Relaxed crystal structures

Cs3VSe4 (Pnma), relaxed in r2SCAN:
{"group": "Pnma", "cell": {"a": 10.169, "b": 11.96, "c": 10.146}, "sites": [["Cs", "8d", 0.0439, 0.5403, 0.293], ["Cs", "4c", 0.1482, 0.25, 0.0928], ["V", "4c", 0.2213, 0.25, 0.5194], ["Se", "8d", 0.3285, 0.0928, 0.4531], ["Se", "4c", 0.0128, 0.25, 0.4345], ["Se", "4c", 0.2097, 0.25, 0.7433]]}

CsBaVSe4 (Pnma), relaxed in r2SCAN:
{"group": "Pnma", "cell": {"a": 19.293, "b": 7.192, "c": 6.964}, "sites": [["Cs", "4c", 0.2069, 0.75, 0.4877], ["Ba", "4c", 0.016, 0.25, 0.2068], ["V", "4c", 0.0987, 0.25, 0.7273], ["Se", "4c", 0.9817, 0.25, 0.6706], ["Se", "4c", 0.1616, 0.25, 0.4534], ["Se", "8d", 0.1245, 0.5024, 0.9093]]}

KBa3VAs4 (P-43n), relaxed in r2SCAN:
{"group": "P-43n", "cell": {"a": 13.401}, "sites": [["K", "8e", 0.3508, 0.3508, 0.3508], ["Ba", "24i", 0.3465, 0.1347, 0.0893], ["V", "2a", 0, 0, 0], ["V", "6c", 0.25, 0.5, 0], ["As", "8e", 0.1024, 0.1024, 0.1024], ["As", "24i", 0.0953, 0.3485, 0.3892]]}

KBa3VSb4 (P-43n), relaxed in r2SCAN:
{"group": "P-43n", "cell": {"a": 14.232}, "sites": [["K", "8e", 0.3532, 0.3532, 0.3532], ["Ba", "24i", 0.3493, 0.1338, 0.094], ["V", "2a", 0, 0, 0], ["V", "6c", 0.25, 0.5, 0], ["Sb", "8e", 0.1047, 0.1047, 0.1047], ["Sb", "24i", 0.0987, 0.351, 0.3874]]}

K6Cd3V4S16 (I-43d), relaxed in r2SCAN:
{"group": "I-43d", "cell": {"a": 14.593}, "sites": [["K", "24d", 0.2361, 0, 0.25], ["Cd", "12b", 0.875, 0, 0.25], ["V", "16c", 0.0286, 0.0286, 0.0286], ["S", "16c", 0.1112, 0.1112, 0.1112], ["S", "48e", 0.1111, 0.9533, 0.9298]]}

Ba3V2S8 (I-43d), relaxed in r2SCAN:
{"group": "I-43d", "cell": {"a": 14.493}, "sites": [["Ba", "24d", 0.2272, 0, 0.25], ["V", "16c", 0.0172, 0.0172, 0.0172], ["S", "16c", 0.1035, 0.1035, 0.1035], ["S", "48e", 0.1009, 0.942, 0.9213]]}

Ba3V2Se8 (I-43d), relaxed in r2SCAN:
{"group": "I-43d", "cell": {"a": 15.049}, "sites": [["Ba", "24d", 0.2288, 0, 0.25], ["V", "16c", 0.0164, 0.0164, 0.0164], ["Se", "16c", 0.1043, 0.1043, 0.1043], ["Se", "48e", 0.1035, 0.939, 0.9204]]}

Ba6V4SeS15 (R3c), relaxed in r2SCAN:
{"group": "R3c", "cell": {"a": 20.567, "c": 12.656}, "sites": [["Ba", "18b", 0.9328, 0.0951, 0.3227], ["Ba", "18b", 0.0685, 0.4093, 0.6825], ["V", "6a", 0, 0, 0.0282], ["V", "18b", 0.8446, 0.1886, 0.6567], ["Se", "6a", 0, 0, 0.2086], ["S", "18b", 0.9033, 0.3029, 0.5975], ["S", "18b", 0.8872, 0.9321, 0.9727], ["S", "18b", 0.8929, 0.1267, 0.5897], ["S", "18b", 0.4063, 0.2717, 0.6147], ["S", "18b", 0.8115, 0.6652, 0.8256]]}

Ba3V2S8 (R-3m), relaxed in HSEsol:
{"group": "R-3m", "cell": {"a": 6.586, "c": 26.007}, "sites": [["Ba", "3a", 0, 0, 0], ["Ba", "6c", 0, 0, 0.21], ["V", "6c", 0, 0, 0.4078], ["S", "6c", 0, 0, 0.327], ["S", "18h", 0.161, 0.839, 0.1042]]}

Cu3VS4 (P-43m), relaxed in r2SCANh:
{"group": "P-43m", "cell": {"a": 5.393}, "sites": [["V", "1a", 0, 0, 0], ["Cu", "3d", 0.5, 0, 0], ["S", "4e", 0.2346, 0.2346, 0.2346]]}

Ba6V4SeS15 (R3m), relaxed in r2SCAN:
{"group": "R3m", "cell": {"a": 6.714, "c": 52.924}, "sites": [["Ba", "3a", 0, 0, 0], ["Ba", "3a", 0, 0, 0.5], ["Ba", "3a", 0, 0, 0.1036], ["Ba", "3a", 0, 0, 0.6054], ["Ba", "3a", 0, 0, 0.3951], ["Ba", "3a", 0, 0, 0.8953], ["V", "3a", 0, 0, 0.2055], ["V", "3a", 0, 0, 0.7037], ["V", "3a", 0, 0, 0.2965], ["V", "3a", 0, 0, 0.7961], ["Se", "3a", 0, 0, 0.163], ["S", "3a", 0, 0, 0.6636], ["S", "3a", 0, 0, 0.3367], ["S", "3a", 0, 0, 0.8364], ["S", "9b", 0.838, 0.162, 0.0517], ["S", "9b", 0.8384, 0.1616, 0.5529], ["S", "9b", 0.1622, 0.8378, 0.4479], ["S", "9b", 0.1621, 0.8379, 0.9485]]}

Ba6V4SeS15 (Cc), relaxed in r2SCAN:
{"group": "Cc", "cell": {"a": 14.547, "b": 20.494, "c": 12.556, "beta": 125.15}, "sites": [["Ba", "4a", 0.8636, 0.1135, 0.2272], ["Ba", "4a", 0.2358, 0.0113, 0.4726], ["Ba", "4a", 0.8891, 0.8741, 0.2486], ["Ba", "4a", 0.3925, 0.1361, 0.2755], ["Ba", "4a", 0.512, 0.2408, 0.026], ["Ba", "4a", 0.0956, 0.6252, 0.7511], ["V", "4a", -0.0032, -0.002, 0.0366], ["V", "4a", 0.7159, 0.2518, 0.4664], ["V", "4a", 0.7647, 0.7326, 0.4982], ["V", "4a", 0.5174, 0.0175, 0.0039], ["Se", "4a", 0.1019, 0.0846, 0.0527], ["S", "4a", -0.0045, -0.0038, 0.2081], ["S", "4a", 0.5435, 0.2533, 0.2949], ["S", "4a", 0.851, 0.6469, 0.4965], ["S", "4a", 0.6035, 0.1042, 0.0058], ["S", "4a", 0.0684, 0.91, 0.022], ["S", "4a", 0.8293, 0.0089, 0.8656], ["S", "4a", 0.8046, 0.171, 0.4572], ["S", "4a", 0.355, 0.0116, 0.823], ["S", "4a", 0.8351, 0.8191, 0.4757], ["S", "4a", 0.5896, 0.7277, 0.3411], ["S", "4a", 0.8004, 0.3403, 0.4797], ["S", "4a", 0.6119, 0.9318, 0.0266], ["S", "4a", 0.4974, 0.0212, 0.1602], ["S", "4a", 0.7817, 0.7384, 0.679], ["S", "4a", 0.7171, 0.2424, 0.6371]]}
